Relaxed structures: amorphous B51Si27Al22 oxynitride with 34% N

A learned potential made each cell by melting and quenching, and DFT then relaxed it at 0 K.

A cell of the glass, with its volume free (Al9B20N19O37Si11), relaxed in r2SCAN+rVV10:
96
Lattice="10.2359 0 0 0 10.2359 0 0 0 10.2359" pbc="T T T"
Si 2.579 9.378 0.113
O 5.058 4.345 0.159
O 2.727 0.709 0.518
O 7.115 6.178 0.486
O 9.711 5.265 0.734
O 1.429 3.08 0.847
N 4.867 7.196 1.034
O 0.18 0.695 1.161
Al 8.786 1.275 1.345
Si 1.567 1.464 1.389
B 6.223 6.811 1.387
O 2.625 8.559 1.522
Al 8.479 6.365 2.007
O 9.294 2.801 2.121
Al 0.084 4.249 2.082
Si 3.827 7.733 2.297
O 7.41 1.064 2.407
O 9.623 7.66 2.403
B 6.289 1.861 2.528
O 5.055 1.298 2.633
N 6.833 7.076 2.585
N 6.462 3.287 2.788
O 2.034 1.402 2.954
O 3.104 6.494 3.01
O 1.431 4.467 3.081
Al 8.167 3.425 3.332
N 8.976 5.06 3.323
N 4.866 8.537 3.352
B 6.229 7.943 3.532
O 3.907 4.008 3.596
Al 4.821 0.032 3.738
Si 2.707 5.115 3.716
B 9.91 7.897 3.698
Si 5.457 3.837 3.982
O 0.171 9.115 4.163
B 2.03 1.059 4.263
B 9.267 5.668 4.616
O 6.942 8.257 4.637
O 3.293 0.508 4.748
O 9.764 6.943 4.71
O 5.909 5.219 4.791
O 8.18 2.816 5.032
N 0.909 1.226 5.164
O 5.641 2.747 5.278
O 2.491 5.409 5.312
O 5.667 0.289 5.364
Si 10.098 10.046 5.46
O 8.554 0.2 5.554
Al 7.234 1.28 5.829
B 8.969 3.528 5.944
N 9.116 4.958 5.923
B 5.15 5.442 5.914
Si 4.245 0.34 6.221
B 2.889 4.476 6.243
Al 6.802 7.639 6.186
B 4.778 2.982 6.335
O 5.182 6.75 6.382
Si 0.895 2.246 6.549
N 4.337 4.366 6.496
N 2.067 3.46 6.791
O 9.619 2.73 6.856
O 3.868 9.196 6.903
N 4.205 1.842 7.032
N 0.42 9.459 7.016
B 8.936 5.684 7.216
N 8.211 6.912 7.151
O 7.034 1.631 7.515
Al 4.121 7.605 7.62
O 6.809 8.735 7.607
N 1.551 1.332 7.881
Si 2.868 2.405 7.958
O 2.93 6.394 8.047
B 7.912 8.011 8
B 1.213 10.206 8.011
O 6.792 4.565 8.231
O 0.636 6.821 8.238
Si 0.224 8.362 8.326
B 1.75 6.019 8.543
N 9.152 4.998 8.558
B 7.998 4.202 8.79
O 5.276 6.988 8.926
N 8.857 8.537 9.019
Si 7.02 1.839 9.093
N 1.364 9.304 9.176
N 3.247 3.136 9.421
N 1.362 4.914 9.433
Al 6.02 5.453 9.509
O 3.879 8.69 9.53
B 8.374 9.712 9.5
O 8.024 3.064 9.58
B 10.109 5.091 9.639
O 5.503 2.096 9.654
B 4.645 3.181 9.872
N 7.888 0.597 9.98
B 2.062 3.779 9.992
B 4.683 7.655 9.975

A cell of the glass, with its volume free (Al9B21N20O37Si11), relaxed in r2SCAN+rVV10:
98
Lattice="10.3957 0 0 0 10.3957 0 0 0 10.3957" pbc="T T T"
O 7.264 6.556 0.016
B 8.745 6.555 0.019
Al 6.41 0.418 0.216
B 4.276 9.605 0.243
N 9.329 7.813 0.328
N 3.927 8.245 0.278
O 1.31 8.664 0.409
B 9.887 1.74 0.519
O 5.384 4.771 0.519
B 3.902 4.712 0.558
Si 8.548 4.016 0.749
B 0.306 7.727 0.679
Al 8.623 9.427 0.88
N 10.274 0.442 1.066
Al 2.579 7.357 1.149
N 5.625 1.848 1.161
O 9.604 2.853 1.226
O 3.791 0.017 1.301
O 0.863 6.688 1.383
O 6.925 9.704 1.532
Al 6.429 5.738 1.612
B 4.45 1.13 1.793
O 3.404 4.567 1.859
N 7.895 4.744 2.134
B 10.142 0.057 2.496
O 8.944 9.728 2.628
N 5.307 6.588 2.686
B 7.374 10.073 2.912
Si 6.018 2.109 2.972
Si 3.901 5.634 2.994
N 2.824 7.017 2.989
O 7.233 1.049 3.22
N 4.41 1.519 3.168
Al 1.047 6.574 3.226
O 0.828 2.32 3.348
B 7.862 3.989 3.383
O 0.749 4.976 3.627
Al 4.379 8.001 3.564
N 0.608 10.39 3.638
N 6.464 3.553 3.806
B 1.352 1.206 3.949
O 6.949 9.142 3.876
O 0.074 7.728 4.008
B 3.668 0.69 4.143
O 8.981 3.544 4.051
Si 0.229 3.597 4.161
N 3.943 9.704 4.204
O 4.007 4.761 4.363
Si 0.02 9.137 4.733
N 2.508 1.327 4.863
Si 5.417 4.272 5.03
B 7.662 8.846 5.003
O 8.901 9.431 5.262
N 4.679 7.754 5.377
B 4.401 9.166 5.467
O 0.881 3.35 5.677
B 5.855 7.086 5.683
N 6.059 5.629 5.878
N 7.13 7.876 5.91
O 5.023 3.086 6.072
O 0.936 9.123 6.106
Si 1.993 2.249 6.22
O 8.299 4.854 6.296
O 4.612 9.971 6.565
B 7.22 5.569 6.71
O 0.996 1.208 7.052
B 9.324 4.647 7.153
B 7.606 7.752 7.235
B 4.578 2.892 7.361
Si 1.136 10.043 7.383
N 3.106 2.662 7.543
O 8.576 1.203 7.635
O 10.236 5.625 7.62
N 7.384 6.476 7.91
O 8.139 8.821 7.896
N 9.457 3.53 8.031
Al 4.114 10.087 8.145
B 9.213 2.21 8.364
O 5.457 2.83 8.389
O 2.402 9.71 8.351
Si 8.729 10.184 8.406
O 10.381 9.841 8.614
Si 10.362 4.662 8.971
B 6.619 6.583 9.122
O 5.291 6.822 9.105
Si 2.508 2.848 9.208
O 1.385 4.029 9.354
O 9.809 1.745 9.543
N 5.077 10.192 9.598
O 2.063 1.445 9.861
O 7.991 10.366 9.861
B 4.29 7.069 9.999
Al 5.671 3.183 10.112
O 3.707 3.509 10.113
Al 1.175 10.347 10.114
O 7.454 3.284 10.205
N 9.384 5.273 10.238
O 3.378 6.038 10.383

A cell of the glass, with its volume free (Al10B22N20O40Si11), relaxed in r2SCAN+rVV10:
103
Lattice="10.4664 0 0 0 10.4664 0 0 0 10.4664" pbc="T T T"
N 4.772 3.622 0.012
B 7.512 5.096 0.063
N 6.333 5.967 0.069
N 3.602 1.15 0.258
Al 7.443 2.381 0.264
O 4.91 9.699 0.272
Si 4.897 5.212 0.647
O 7.54 4.004 0.874
B 1.063 4.136 0.861
O 2.298 3.374 1.102
N 9.029 10.034 1.066
Si 9.832 8.546 1.365
Al 5.008 0.579 1.49
O 0.824 5.275 1.551
N 6.76 1.36 1.709
O 0.829 8.86 2.07
Si 8.246 0.548 2.211
O 4.624 5.218 2.234
O 1.471 1.054 2.314
O 9.006 7.653 2.427
O 4.357 1.932 2.639
Al 2.626 2.314 2.555
O 9.133 1.84 2.665
B 0.972 5.911 2.76
O 5.139 9.837 2.99
Si 1.356 10.082 2.97
O 2.209 6.308 3.13
Al 5.97 2.363 3.183
B 4.026 9.1 3.388
B 4.938 4.994 3.525
O 2.849 9.743 3.515
O 7.993 10.099 3.49
O 9.862 3.8 3.588
N 10.34 6.119 3.701
B 9.284 7.079 3.67
B 9.2 2.624 3.781
N 6.089 4.108 3.823
O 4.18 7.833 3.764
O 2.292 3.352 3.873
Al 6.461 9.926 4.186
O 0.445 10.129 4.318
B 10.138 4.877 4.427
Si 3.121 6.739 4.39
O 4.23 5.517 4.577
N 6.232 1.358 4.819
O 8.547 7.337 4.811
B 6.62 4.412 5.016
N 8.686 2.296 5.104
O 6.578 8.654 5.302
Si 2.431 2.886 5.398
B 7.597 1.511 5.526
O 3.877 2.054 5.463
Si 0.729 0.345 5.735
O 10.272 4.713 5.747
N 2.224 7.397 5.72
B 7.719 8.017 5.685
B 5.056 1.486 5.757
N 1.083 1.96 5.887
B 2.744 8.681 6.147
N 6.984 4.776 6.232
Al 10.021 3.053 6.296
O 2.549 4.185 6.345
O 4.02 8.884 6.46
O 1.911 9.873 6.511
O 9.952 10.441 6.703
N 7.642 0.753 6.786
O 5.217 0.953 7.021
O 8.052 8.077 7.032
B 6.099 4.448 7.155
B 8.775 0.078 7.304
B 6.395 0.338 7.33
Al 1.507 6.652 7.308
Al 3.315 4.276 7.858
N 5.164 4.085 8.032
O 6.296 9.619 8.032
N 9.844 3.269 8.075
Al 4.67 8.883 8.054
O 2.999 6.025 8.164
B 7.562 8.658 8.223
O 1.205 8.234 8.294
Al 1.663 9.964 8.381
O 8.596 9.838 8.55
N 0.244 6.158 8.602
O 2.665 3.056 8.901
N 4.972 7.318 8.879
O 3.379 9.874 8.902
Si 9.91 4.712 9.07
B 0.259 7.508 9.147
O 6.503 2.415 9.24
B 3.856 6.511 9.184
N 0.502 0.613 9.266
B 5.539 3.335 9.251
O 7.321 7.852 9.316
Si 10.288 2.244 9.384
O 8.452 5.271 9.551
B 6.215 7.091 9.598
Si 9.613 10.164 9.927
O 8.9 1.586 10.063
B 3.924 10.396 10.111
N 10.139 8.353 10.153
Si 3.305 2.734 10.336
N 0.226 3.677 10.308
O 3.627 6.012 10.436

A cell of the glass, with its volume free (Al9B21N20O39Si12), relaxed in r2SCAN+rVV10:
101
Lattice="10.4458 0 0 0 10.4458 0 0 0 10.4458" pbc="T T T"
N 1.801 2.046 0.179
N 9.428 6.267 0.2
O 1.883 6.683 0.208
B 3.042 2.848 0.382
Si 9.253 9.989 0.392
O 10.331 3.568 0.507
O 5.544 0.545 0.581
O 10.195 0.784 0.648
N 4.63 5.542 0.561
O 10.111 8.639 0.618
Al 7.157 1.199 0.792
B 9.491 7.471 0.941
N 7.388 5.114 1.039
Al 2.818 5.575 1.169
O 7.952 10.172 1.309
O 3.889 2.597 1.382
B 8.705 5.853 1.449
Si 5.931 5.862 1.585
O 7.575 2.658 1.653
B 7.958 3.907 1.703
Al 4.304 0.923 1.751
Al 0.966 1.16 1.779
B 0.152 3.936 1.839
O 6.313 7.436 1.928
O 1.36 4.781 2.028
O 2.695 0.207 2.106
N 8.746 7.198 2.204
N 9.224 4.542 2.362
O 0.465 2.682 2.627
B 7.471 7.685 2.632
O 3.297 5.815 3.018
O 5.62 5.274 3.082
O 5.242 0.75 3.195
O 0.775 0.205 3.309
B 2.053 10.24 3.278
B 9.228 5.159 3.693
Al 1.887 5.015 3.786
B 4.491 5.549 3.781
B 0.774 2.726 4.021
O 7.362 8.141 4.003
O 0.093 5.39 4.196
B 5.657 0.127 4.269
N 2.026 3.272 4.42
O 8.242 5.568 4.49
N 2.609 9.638 4.46
N 5.16 9.113 4.565
O 10.186 2.481 4.832
B 6.267 8.323 5.004
B 3.851 9.239 5.044
O 4.439 5.552 5.11
Al 8.23 7.124 5.314
N 6.392 0.686 5.395
O 8.842 0.657 5.369
O 4.339 2.222 5.403
O 1.918 6.042 5.521
B 9.51 1.778 5.763
Si 2.836 2.678 5.797
Si 0.291 5.936 5.78
B 7.65 0.426 6.027
N 9.907 7.389 5.99
Si 1.914 10.118 5.964
O 2.028 1.255 6.232
N 6.735 7.731 6.204
Si 5.487 1.733 6.446
Al 3.406 5.63 6.515
O 3.453 9.272 6.481
O 10.269 4.762 6.747
O 9.418 2.252 7.042
O 6.48 2.895 7.041
N 3.038 3.853 7.003
N 0.806 9.351 6.998
B 0.088 8.088 7.092
O 7.673 0.104 7.337
O 4.414 6.969 7.432
O 4.798 1.098 7.746
Si 9.756 3.649 7.828
Si 6.131 7.613 7.803
Si 3.876 8.49 7.955
O 2.207 5.817 8.234
O 0.176 7.409 8.33
B 1.461 9.573 8.322
Si 2.274 4.131 8.452
B 7.963 0.422 8.63
Si 6.941 3.057 8.61
N 5.36 8.958 8.565
N 0.758 3.393 8.744
N 8.341 4.058 8.665
O 7.01 6.666 8.721
N 2.411 8.534 8.757
O 1.298 0.315 8.92
Si 1.582 7.078 9.15
Al 5.167 0.298 9.266
N 7.237 1.481 9.331
O 8.786 9.975 9.26
O 5.733 3.855 9.446
Al 8.084 5.606 9.614
B 2.224 0.892 9.77
O 3.464 0.462 9.866
N 3.24 3.94 9.896
B 0.709 2.94 10.111
B 4.664 4.467 10.07

A cell of the glass, with its volume free (Al8B21N19O37Si11), relaxed in r2SCAN+rVV10:
96
Lattice="10.4122 0 0 0 10.4122 0 0 0 10.4122" pbc="T T T"
Al 1.443 8.387 0.045
O 10.093 9.087 0.112
N 9.486 1.057 0.307
Si 0.752 5.383 0.358
Si 4.974 3.161 0.527
O 9.724 6.123 0.633
O 3.442 2.837 0.737
B 6.909 7.211 0.725
Al 10.123 2.734 0.789
Si 8.395 5.141 0.791
O 5.254 4.72 0.924
B 10.177 10.337 0.853
N 6.384 8.474 1.169
O 5.937 2.334 1.563
O 1.74 5.139 1.569
N 7.137 6.047 1.59
N 8.826 3.765 1.669
O 1.321 7.952 1.751
Al 2.366 3.566 1.871
B 6.018 5.205 1.945
N 0.61 10.273 2.023
O 6.736 0.198 2.089
N 0.933 2.385 2.129
B 5.776 1.143 2.182
B 6.42 9.249 2.395
B 0.723 8.851 2.533
B 1.227 1.05 2.587
O 4.61 0.853 2.878
B 8.826 3.734 3.045
O 3.883 6.569 3.121
O 5.708 4.678 3.257
O 10.409 8.496 3.649
O 6.034 8.959 3.637
N 2.943 3.62 3.667
O 2.031 1.105 3.75
B 3.146 7.462 3.814
O 3.255 8.815 3.837
Al 3.757 1.994 4.018
O 9.989 3.747 4.007
Al 1.223 2.865 4.083
B 6.394 3.7 4.1
N 7.831 3.765 4.089
Al 4.003 5.095 4.069
Al 4.594 9.835 4.054
N 5.585 2.821 4.8
O 2.274 6.926 4.817
B 8.933 3.976 4.963
Si 10.023 8.178 5.159
N 4.254 0.748 5.424
O 9.762 6.578 5.485
O 8.57 8.885 5.502
O 1.048 2.608 5.801
N 4.099 5.715 5.856
B 2.907 6.518 5.974
O 9.008 4.461 6.208
Si 5.193 2.019 6.252
N 0.722 8.838 6.276
B 9.159 5.82 6.442
B 3.531 0.089 6.493
B 8.068 9.034 6.776
O 2.405 0.563 7.003
O 6.702 8.975 6.977
Si 1.394 1.832 7.133
N 4.296 3.227 7.061
O 4.18 9.474 7.137
Si 4.726 4.913 7.221
N 2.296 6.967 7.238
B 1.48 8.117 7.257
N 5.975 1.172 7.584
O 8.661 6.305 7.618
Si 0.073 9.76 7.591
O 0.132 0.965 7.721
O 6.196 5.398 7.761
Si 5.635 9.878 7.797
N 8.932 9.242 7.897
B 3.223 3.528 8.009
O 2.084 2.818 8.22
N 3.526 4.869 8.519
O 1.177 8.81 8.511
Si 7.465 5.889 8.68
B 6.314 1.912 8.822
Si 2.877 6.385 8.752
O 4.065 7.373 9.274
O 7.547 1.802 9.409
O 5.425 2.738 9.443
Al 8.652 8.594 9.544
N 5.329 9.487 9.467
O 7.894 4.686 9.696
N 7.415 7.249 9.743
B 4.064 8.696 9.722
O 1.564 6.555 9.809
B 8.241 0.87 10.083
O 0.388 3.957 10.102
O 7.635 9.975 10.143
O 3.004 9.199 10.343
B 6.366 9.352 10.4

A cell of the glass, with its volume free (Al10B22N20O40Si11), relaxed in r2SCAN+rVV10:
103
Lattice="10.363 0 0 0 10.363 0 0 0 10.363" pbc="T T T"
O 5.233 8.805 0.228
O 6.362 3.264 0.382
B 1.497 4.759 0.509
N 2.532 5.866 0.6
Si 5.007 0.016 0.695
O 0.492 1.717 0.667
N 9.078 3.409 0.769
Al 3.693 4.341 0.833
O 6.59 0.484 0.86
B 9.658 2.195 1.056
N 2.026 3.603 1.147
Si 8.097 10.346 1.078
B 1.633 2.247 1.305
Al 7.552 3.024 1.594
N 6.979 6.685 1.724
O 8.147 8.892 1.768
N 2.228 8.953 1.935
B 1.593 0.01 2.034
N 8.709 1.387 1.995
Al 2.067 7.014 1.969
N 2.297 1.244 2.058
O 4.377 2.473 2.174
O 4.929 4.69 2.187
B 7.258 7.998 2.346
N 4.353 10.311 2.254
B 0.78 8.708 2.569
N 0.301 10.024 2.595
B 3.681 1.281 2.726
N 0.412 7.396 2.808
B 3.403 9.39 2.781
Si 6.255 5.576 2.857
B 4.68 3.505 2.969
O 7.333 4.205 3.025
O 3.077 6.505 3.313
Si 9.565 0.698 3.39
O 10.181 4.454 3.445
O 6.681 8.339 3.494
O 0.173 1.756 4.089
O 3.167 9.303 4.137
N 3.691 1.314 4.298
O 4.773 3.486 4.298
Al 8.66 4.53 4.329
B 0.85 4.551 4.294
O 5.708 5.97 4.27
O 8.46 0.121 4.365
Si 10.236 7.017 4.371
B 2.611 6.181 4.498
N 8.713 6.317 4.725
Al 7.21 9.382 4.735
O 1.555 3.501 4.805
B 3.245 0.092 4.907
N 1.182 5.925 4.885
B 4.467 2.291 4.981
B 0.793 2.348 5.137
O 10.321 8.325 5.412
O 5.849 9.836 5.627
O 3.288 5.88 5.675
B 7.834 6.835 5.721
O 8.964 3.655 5.794
Al 5.198 6.021 6.01
O 8.029 8.309 5.967
O 5.054 2.173 6.208
O 2.742 10.326 6.175
B 9.363 8.569 6.362
N 0.602 2.052 6.54
O 6.911 6.277 6.468
O 4.631 7.857 6.488
B 5.203 9.128 6.538
Si 1.869 5.825 6.738
Si 10.052 3.463 6.995
O 0.666 4.793 7.121
B 5.468 3.141 7.168
N 4.909 4.484 7.169
Al 1.852 0.997 7.382
N 1.748 7.412 7.414
Al 3.2 8.732 7.532
N 9.571 8.888 7.735
O 4.686 9.807 7.656
O 2.854 5.311 8.194
O 7.144 10.129 8.212
N 6.125 2.563 8.293
B 4.022 4.508 8.255
O 1.748 9.806 8.303
Al 5.721 0.751 8.358
O 2.723 2.077 8.428
O 9.338 3.46 8.449
Si 0.75 8.49 8.351
Si 8.312 9.296 8.867
O 3.652 7.809 9.134
B 3.711 2.134 9.32
Al 2.231 6.689 9.318
N 4.27 3.653 9.529
B 5.739 3.16 9.556
O 7.804 7.958 9.629
N 4.471 1.029 9.836
Si 9.323 4.36 9.793
O 8.106 5.442 9.779
O 5.604 6.601 9.785
O 0.849 7.772 9.783
B 4.836 7.76 9.829
O 0.442 5.041 10.032
O 8.952 10.228 10.068
Si 7.18 6.647 10.32
